Relaxed structures: P31c Ge3N4(10-10) on Fm-3m NaCl(100)

2 cells of Ge3N4(10-10) on 6 of NaCl(100), with [1-210] along [011]; the film is strained by −0.8% and −4.3% in the plane and +1.9% along its normal. The learned potential PET-MAD placed the film on the substrate, for up to three pairs of terminations. DFT then relaxed up to 6 Å on each side of the interface, with the rest of the substrate held and the rest of the film rigid, and the same atoms of each slab alone.

The interface (42 Cl, 72 Ge, 96 N and 42 Na atoms), relaxed in r2SCAN+rVV10:
252
Lattice="7.8509 0 0 0 11.7764 0 0 0 53.76" pbc="T T F"
Cl 1.966 1.96 6.635
Cl 5.891 1.96 6.635
Cl 1.966 5.886 6.635
Cl 5.891 5.886 6.635
Cl 1.966 9.811 6.635
Cl 5.891 9.811 6.635
Na 0.003 -0.001 6.741
Na 3.929 -0.001 6.741
Na 0.003 3.925 6.741
Na 3.929 3.925 6.741
Na 0.003 7.85 6.741
Na 3.929 7.85 6.741
Na 1.974 1.968 9.448
Na 5.899 1.968 9.448
Na 1.974 5.893 9.448
Na 5.899 5.893 9.448
Na 1.974 9.819 9.448
Na 5.899 9.819 9.448
Cl 0.003 -0.001 9.48
Cl 3.928 -0.001 9.48
Cl 0.003 3.925 9.48
Cl 3.928 3.925 9.48
Cl 0.003 7.85 9.48
Cl 3.928 7.85 9.48
Na 0 0 12.247
Na 3.926 0 12.247
Cl 1.963 1.963 12.247
Cl 5.888 1.963 12.247
Na 0 3.925 12.247
Na 3.926 3.925 12.247
Cl 1.963 5.888 12.247
Cl 5.888 5.888 12.247
Na 0 7.851 12.247
Na 3.926 7.851 12.247
Cl 1.963 9.814 12.247
Cl 5.888 9.814 12.247
Cl 0 0 15.023
Cl 3.926 0 15.023
Na 1.963 1.963 15.023
Na 5.888 1.963 15.023
Cl 0 3.925 15.023
Cl 3.926 3.925 15.023
Na 1.963 5.888 15.023
Na 5.888 5.888 15.023
Cl 0 7.851 15.023
Cl 3.926 7.851 15.023
Na 1.963 9.814 15.023
Na 5.888 9.814 15.023
Na 0 0 17.798
Na 3.926 0 17.798
Cl 1.963 1.963 17.798
Cl 5.888 1.963 17.798
Na 0 3.925 17.798
Na 3.926 3.925 17.798
Cl 1.963 5.888 17.798
Cl 5.888 5.888 17.798
Na 0 7.851 17.798
Na 3.926 7.851 17.798
Cl 1.963 9.814 17.798
Cl 5.888 9.814 17.798
Na 5.855 1.959 20.497
Na 5.817 5.891 20.487
Cl 3.952 7.818 20.526
Cl 7.829 7.779 20.521
Na 2.019 9.756 20.53
Cl 3.939 0.03 20.626
Cl 0.017 0.051 20.583
Cl 3.955 3.921 20.636
Na 5.856 9.797 20.601
Na 2.003 2.002 20.668
Cl 7.771 3.927 20.827
Na 2.036 5.898 20.819
Na 7.801 7.997 23.139
Cl 2.024 9.637 23.219
Cl 6.033 9.955 23.293
Na 0.269 11.593 23.313
Na 3.841 11.499 23.448
Cl 2.023 1.862 23.476
Na 0.116 3.767 23.571
Cl 1.634 5.953 23.705
Cl 5.966 1.558 23.902
Cl 5.62 6.519 24.103
Na 2.965 3.908 25.143
Na 2.45 8.107 25.402
Ge 5.966 1.496 26.145
Ge 5.883 7.288 26.144
N 6.193 3.283 26.463
N 6.182 9.065 26.462
N 1.297 3.805 26.697
N 1.304 9.617 26.699
N 6.926 0.189 26.902
N 4.281 1.67 26.914
N 4.211 7.538 26.944
Ge 7.525 10.152 26.918
Ge 7.532 4.342 26.986
N 6.932 6.117 26.99
N 3.704 4.662 27.329
N 3.694 10.548 27.305
Ge 4.764 9.198 27.644
Ge 4.779 3.312 27.675
Ge 3.935 0.355 28.133
Ge 3.934 6.237 28.189
Ge 1.983 4.356 28.3
Ge 1.994 10.244 28.272
Ge 6.943 0.364 28.779
Ge 6.951 6.269 28.837
N 7.762 10.496 28.916
N 2.337 0.211 28.958
N 7.775 4.617 28.97
N 2.335 6.094 28.993
N 5.256 0.381 29.404
N 5.287 3.304 29.427
N 5.26 6.263 29.434
N 5.282 9.183 29.41
N 7.781 1.779 29.459
N 7.786 7.683 29.492
N 2.456 3.113 29.609
N 2.452 9.014 29.611
Ge 1.64 1.51 29.995
Ge 6.992 3.318 30.011
Ge 1.644 7.416 30.008
Ge 6.985 9.223 30.004
Ge 3.939 3.369 30.625
Ge 3.943 9.26 30.617
Ge 4.961 0.414 31.184
Ge 4.957 6.304 31.203
N 4.091 1.905 31.696
N 4.02 4.83 31.704
N 4.091 7.793 31.696
N 4.02 10.719 31.704
N 1.407 1.211 31.806
N 1.407 7.099 31.806
N 7.03 3.236 31.854
N 7.03 9.124 31.854
N 6.481 0.263 32.176
N 6.481 6.151 32.176
Ge 7.627 1.628 32.503
Ge 7.627 7.516 32.503
Ge 2.776 1.624 32.941
Ge 2.776 7.512 32.941
Ge 6.701 4.568 33.062
Ge 6.701 10.456 33.062
Ge 3.7 4.572 33.5
Ge 3.7 10.461 33.5
N 2.553 3.209 33.825
N 2.553 9.097 33.825
N 3.108 0.294 34.15
N 5.331 4.154 34.197
N 3.108 6.182 34.15
N 5.331 10.043 34.197
N 0.098 1.884 34.298
N 0.165 4.849 34.308
N 0.098 7.772 34.298
N 0.165 10.737 34.308
Ge 1.043 3.36 34.829
Ge 1.043 9.248 34.829
Ge 0.038 0.434 35.383
Ge 0.038 6.322 35.383
Ge 3.046 0.424 35.979
Ge 5.553 4.516 35.984
Ge 3.046 6.312 35.979
Ge 5.553 10.405 35.984
N 6.35 0.244 36.309
N 6.35 6.132 36.309
N 1.359 0.42 36.623
N 3.877 1.874 36.648
N 1.359 3.364 36.627
N 3.878 4.818 36.602
N 1.359 6.309 36.623
N 3.877 7.763 36.648
N 1.359 9.252 36.627
N 3.878 10.706 36.602
N 6.351 3.188 36.943
N 6.351 9.077 36.943
Ge 5.552 1.574 37.265
Ge 3.045 3.369 37.271
Ge 5.552 7.462 37.265
Ge 3.045 9.257 37.271
Ge 0.04 3.378 37.867
Ge 0.04 9.266 37.867
Ge 1.044 0.416 38.421
Ge 1.044 6.304 38.421
N 0.165 1.905 38.942
N 0.165 7.793 38.942
N 0.095 4.83 38.95
N 0.095 10.719 38.95
N 5.332 1.211 39.052
N 3.104 3.236 39.1
N 5.332 7.099 39.052
N 3.104 9.124 39.1
N 2.556 0.263 39.422
N 2.556 6.151 39.422
Ge 3.701 1.628 39.749
Ge 3.701 7.516 39.749
Ge 6.701 1.624 40.188
Ge 6.701 7.512 40.188
Ge 2.776 4.568 40.309
Ge 2.776 10.456 40.309
Ge 7.626 4.572 40.746
Ge 7.626 10.461 40.746
N 6.479 3.209 41.072
N 6.479 9.097 41.072
N 7.033 0.294 41.396
N 1.406 4.154 41.443
N 7.033 6.182 41.396
N 1.406 10.043 41.443
N 4.024 1.884 41.545
N 4.024 7.772 41.545
N 4.091 4.849 41.554
N 4.091 10.737 41.554
Ge 4.956 3.359 42.048
Ge 4.956 9.248 42.048
Ge 3.951 0.427 42.637
Ge 3.951 6.315 42.637
Ge 1.633 4.485 43.248
Ge 1.633 10.373 43.248
Ge 6.975 0.393 43.252
Ge 6.975 6.281 43.252
N 2.428 0.208 43.587
N 2.428 6.096 43.587
N 5.259 3.308 43.811
N 7.772 4.737 43.768
N 5.259 9.196 43.811
N 7.772 10.625 43.768
N 5.277 0.338 43.86
N 5.277 6.226 43.86
N 2.338 3.17 44.247
N 2.338 9.058 44.247
N 7.778 1.687 44.279
N 7.778 7.575 44.279
Ge 6.943 3.308 44.415
Ge 6.943 9.196 44.415
Ge 2.001 1.42 44.944
Ge 2.001 7.308 44.944
Ge 3.934 3.312 45.07
Ge 3.934 9.2 45.07
Ge 4.761 0.389 45.648
Ge 4.761 6.277 45.648
N 3.682 1.736 45.884
N 3.682 7.624 45.884
N 6.922 3.136 46.297
N 4.287 4.6 46.293
N 6.922 9.025 46.297
N 4.287 10.488 46.293
Ge 7.575 1.368 46.351
Ge 7.575 7.256 46.351
N 1.322 0.747 46.493
N 1.322 6.636 46.493
N 6.191 0.338 46.855
N 6.191 6.226 46.855
Ge 5.936 4.41 47.123
Ge 5.936 10.298 47.123

The strained slab of P31c Ge3N4(10-10) alone (72 Ge and 96 N atoms), relaxed in r2SCAN+rVV10:
168
Lattice="7.8509 0 0 0 11.7764 0 0 0 34.56" pbc="T T F"
Ge 5.991 1.484 7.025
Ge 5.989 7.378 7.025
N 6.198 3.272 7.098
N 6.205 9.164 7.096
N 1.352 3.655 7.427
N 1.36 9.543 7.425
N 6.989 0.172 7.637
Ge 7.61 4.269 7.609
N 6.984 6.064 7.635
Ge 7.619 10.157 7.607
N 4.309 1.672 7.68
N 4.306 7.555 7.681
N 3.688 4.709 8.015
N 3.692 10.596 8.014
Ge 4.756 3.372 8.313
Ge 4.759 9.257 8.309
Ge 3.927 0.367 8.889
Ge 3.922 6.255 8.892
Ge 2.015 4.338 8.979
Ge 2.019 10.229 8.978
Ge 6.96 0.329 9.547
Ge 6.957 6.219 9.547
N 7.776 4.593 9.646
N 7.778 10.478 9.645
N 2.335 0.201 9.695
N 2.329 6.087 9.697
N 5.268 0.368 10.129
N 5.283 3.298 10.086
N 5.265 6.257 10.129
N 5.283 9.185 10.084
N 7.781 1.771 10.168
N 7.782 7.659 10.167
N 2.454 3.117 10.322
N 2.455 9.007 10.32
Ge 1.643 1.519 10.702
Ge 6.979 3.31 10.7
Ge 1.643 7.409 10.703
Ge 6.978 9.197 10.699
Ge 3.951 3.361 11.312
Ge 3.951 9.249 11.312
Ge 4.961 0.405 11.901
Ge 4.961 6.293 11.901
N 4.095 1.895 12.393
N 4.024 4.82 12.4
N 4.095 7.783 12.393
N 4.024 10.708 12.4
N 1.411 1.201 12.502
N 1.411 7.089 12.502
N 7.034 3.226 12.55
N 7.034 9.114 12.55
N 6.485 0.253 12.872
N 6.485 6.141 12.872
Ge 7.631 1.617 13.199
Ge 7.631 7.505 13.199
Ge 2.78 1.614 13.638
Ge 2.78 7.502 13.638
Ge 6.705 4.558 13.759
Ge 6.705 10.446 13.759
Ge 3.704 4.562 14.196
Ge 3.704 10.45 14.196
N 2.557 3.198 14.522
N 2.557 9.087 14.522
N 3.112 0.283 14.846
N 3.112 6.172 14.846
N 5.335 4.144 14.893
N 5.335 10.032 14.893
N 0.102 1.874 14.995
N 0.169 4.839 15.005
N 0.102 7.762 14.995
N 0.169 10.727 15.005
Ge 1.048 3.349 15.525
Ge 1.048 9.238 15.525
Ge 0.042 0.423 16.08
Ge 0.042 6.312 16.08
Ge 3.05 0.414 16.676
Ge 5.557 4.506 16.68
Ge 3.05 6.302 16.676
Ge 5.557 10.394 16.68
N 6.354 0.234 17.005
N 6.354 6.122 17.005
N 1.363 0.41 17.319
N 3.881 1.864 17.344
N 1.363 3.354 17.323
N 3.882 4.808 17.299
N 1.363 6.298 17.319
N 3.881 7.752 17.344
N 1.363 9.242 17.323
N 3.882 10.696 17.299
N 6.355 3.178 17.639
N 6.355 9.066 17.639
Ge 5.556 1.564 17.962
Ge 3.049 3.359 17.967
Ge 5.556 7.452 17.962
Ge 3.049 9.247 17.967
Ge 0.044 3.368 18.564
Ge 0.044 9.256 18.564
Ge 1.048 0.406 19.117
Ge 1.048 6.294 19.117
N 0.169 1.895 19.639
N 0.099 4.82 19.646
N 0.169 7.783 19.639
N 0.099 10.708 19.646
N 5.336 1.201 19.748
N 5.336 7.089 19.748
N 3.108 3.226 19.797
N 3.108 9.114 19.797
N 2.56 0.253 20.118
N 2.56 6.141 20.118
Ge 3.705 1.617 20.445
Ge 3.705 7.505 20.445
Ge 6.705 1.614 20.884
Ge 6.705 7.502 20.884
Ge 2.78 4.558 21.005
Ge 2.78 10.446 21.005
Ge 7.63 4.562 21.442
Ge 7.63 10.45 21.442
N 6.483 3.198 21.768
N 6.483 9.087 21.768
N 7.037 0.283 22.092
N 1.41 4.144 22.139
N 7.037 6.172 22.092
N 1.41 10.032 22.139
N 4.028 1.874 22.241
N 4.028 7.762 22.241
N 4.095 4.839 22.251
N 4.095 10.727 22.251
Ge 4.96 3.349 22.744
Ge 4.96 9.237 22.744
Ge 3.956 0.416 23.333
Ge 3.956 6.304 23.333
Ge 6.979 0.383 23.949
Ge 1.638 4.475 23.944
Ge 6.979 6.271 23.949
Ge 1.638 10.363 23.944
N 2.433 0.197 24.283
N 2.433 6.085 24.283
N 5.263 3.298 24.507
N 7.776 4.727 24.465
N 5.263 9.186 24.507
N 7.776 10.615 24.465
N 5.282 0.328 24.556
N 5.282 6.216 24.556
N 2.343 3.16 24.943
N 2.343 9.048 24.943
N 7.782 1.676 24.976
N 7.782 7.565 24.976
Ge 6.947 3.298 25.111
Ge 6.947 9.186 25.111
Ge 2.005 1.41 25.641
Ge 2.005 7.298 25.641
Ge 3.939 3.301 25.766
Ge 3.939 9.19 25.766
Ge 4.765 0.378 26.344
Ge 4.765 6.266 26.344
N 3.686 1.726 26.58
N 3.686 7.614 26.58
Ge 7.579 1.358 27.047
N 6.926 3.126 26.993
N 4.291 4.59 26.989
Ge 7.579 7.246 27.047
N 6.926 9.014 26.993
N 4.291 10.478 26.989
N 1.326 0.737 27.189
N 1.326 6.625 27.189
N 6.195 0.327 27.552
N 6.195 6.215 27.552
Ge 5.94 4.4 27.819
Ge 5.94 10.288 27.819
